Relaxed crystal structures

Cr2B3 (Cmcm), relaxed in PBE:
{"group": "Cmcm", "cell": {"a": 2.934, "b": 18.146, "c": 2.944}, "sites": [["Cr", "4c", 0, 0.0718, 0.25], ["Cr", "4c", 0, 0.7973, 0.25], ["B", "4c", 0, 0.3811, 0.25], ["B", "4c", 0, 0.4764, 0.25], ["B", "4c", 0, 0.6727, 0.25]]}

CrB2 (R-3m), relaxed in PBE:
{"group": "R-3m", "cell": {"a": 2.912, "c": 19.22}, "sites": [["Cr", "6c", 0, 0, 0.0742], ["B", "6c", 0, 0, 0.183], ["B", "6c", 0, 0, 0.3329]]}

CrBeB (Cmcm), relaxed in PBE:
{"group": "Cmcm", "cell": {"a": 2.856, "b": 12.579, "c": 2.856}, "sites": [["Cr", "4c", 0, 0.4106, 0.25], ["Be", "4c", 0, 0.2033, 0.25], ["B", "4c", 0, 0.0415, 0.25]]}

Cr2AlB2 (Pmmn), relaxed in PBE:
{"group": "Pmmn", "origin": 2, "cell": {"a": 2.949, "b": 2.952, "c": 10.944}, "sites": [["Cr", "2a", 0.25, 0.25, 0.074], ["B", "2a", 0.25, 0.25, 0.8665], ["B", "2b", 0.25, 0.75, 0.2208], ["Cr", "2b", 0.25, 0.75, 0.7157], ["Al", "2b", 0.25, 0.75, 0.423]]}

Cr4BeB4 (Immm), relaxed in PBE:
{"group": "Immm", "cell": {"a": 2.895, "b": 17.819, "c": 2.917}, "sites": [["Be", "2a", 0, 0, 0], ["Cr", "4g", 0, 0.4237, 0], ["Cr", "4h", 0, 0.2049, 0.5], ["B", "4g", 0, 0.1116, 0], ["B", "4h", 0, 0.3327, 0.5]]}
